Relaxed surfaces of HfRhSb (F-43m)

Miller indices refer to the conventional cell with roughly a = 6.2 Å. A slab's termination, or an adsorbate's site, needn't be the most stable one. Unless it was free, the lattice is the bulk crystal's, which may come from another functional.

A (110) slab (7 Hf, 7 Rh and 7 Sb atoms), relaxed in r2SCAN+rVV10:
21
Lattice="4.4159 0 0 0 6.245 0 0 0 28.2477" pbc="T T F"
Sb 0 3.246 7.311
Hf 0 0.036 7.629
Rh 2.208 1.528 7.645
Hf 2.208 3.088 9.649
Rh 0 4.711 9.725
Sb 2.208 6.206 9.742
Rh 2.208 1.54 11.918
Sb 0 3.105 11.907
Hf 0 6.234 11.927
Hf 2.208 3.102 14.124
Rh 0 4.667 14.124
Sb 2.208 6.225 14.124
Rh 2.208 1.54 16.329
Sb 0 3.105 16.341
Hf 0 6.234 16.321
Rh 0 4.711 18.523
Sb 2.208 6.206 18.506
Hf 2.208 3.088 18.598
Hf 0 0.036 20.619
Rh 2.208 1.528 20.603
Sb 0 3.246 20.937

A (111) slab (4 Hf, 4 Rh and 4 Sb atoms), relaxed in r2SCAN+rVV10 with the first 6 atoms held:
12
Lattice="4.4159 0 0 -2.2079 3.8243 0 0 0 27.6195" pbc="T T F"
Sb 2.208 1.275 11.106
Rh 0 0 12.007
Hf 0 2.55 12.908
Sb 0 0 14.711
Rh 0 2.55 15.613
Hf 2.208 1.275 16.514
Sb 0 2.55 7.665
Rh 2.208 1.275 8.442
Hf 0 0 9.284
Sb 0 2.55 18.32
Rh 2.208 1.275 19.231
Hf 0 0 20.046

A (311) slab (8 Hf, 8 Rh and 8 Sb atoms), relaxed in r2SCAN+rVV10 with the first 10 atoms held:
24
Lattice="4.4159 0 0 -2.2079 7.3229 0 0 0 29.5928" pbc="T T F"
Hf 0 3.994 12.207
Rh 0 1.331 12.678
Sb 2.208 5.991 13.149
Hf 2.208 0.666 14.09
Rh 0 5.326 14.561
Sb 0 2.663 15.032
Hf 2.208 4.66 15.973
Rh 2.208 1.997 16.444
Sb 0 6.657 16.915
Hf 0 1.331 17.856
Sb 0.001 1.587 7.674
Hf 2.208 3.367 8.489
Rh 2.209 0.755 9.011
Sb 0 5.349 9.29
Hf 2.208 7.299 10.31
Rh 2.208 4.62 10.811
Sb 2.208 1.99 11.304
Rh 2.208 6.001 18.339
Sb 2.208 3.359 18.771
Hf 0 5.349 19.786
Rh 0 2.685 20.193
Sb 0 0.02 20.702
Hf 2.208 2.043 21.486
Rh 0 6.86 21.927

A (110) slab (10 Hf, 10 Rh and 10 Sb atoms), relaxed in r2SCAN+rVV10 with the first 6 atoms held:
30
Lattice="4.4159 0 0 0 6.245 0 0 0 34.8715" pbc="T T F"
Hf 0 0 16.332
Rh 2.208 1.561 16.332
Sb 0 3.123 16.332
Sb 2.208 0 18.54
Hf 2.208 3.123 18.54
Rh 0 4.684 18.54
Sb 0 3.273 7.308
Hf 0 0.063 7.626
Rh 2.208 1.553 7.643
Hf 2.208 3.112 9.648
Rh 0 4.737 9.724
Sb 2.208 6.23 9.741
Hf 0 0.013 11.929
Rh 2.208 1.564 11.918
Sb 0 3.13 11.905
Sb 2.208 0.002 14.127
Hf 2.208 3.124 14.121
Rh 0 4.687 14.128
Rh 2.208 1.564 20.744
Sb 0 3.124 20.745
Hf 0 0.002 20.75
Hf 2.208 3.135 22.943
Sb 2.208 0.007 22.967
Rh 0 4.686 22.953
Rh 2.208 1.614 25.147
Sb 0 3.107 25.13
Hf 0 6.235 25.223
Hf 2.208 3.186 27.245
Rh 0 4.675 27.228
Sb 2.208 0.15 27.564
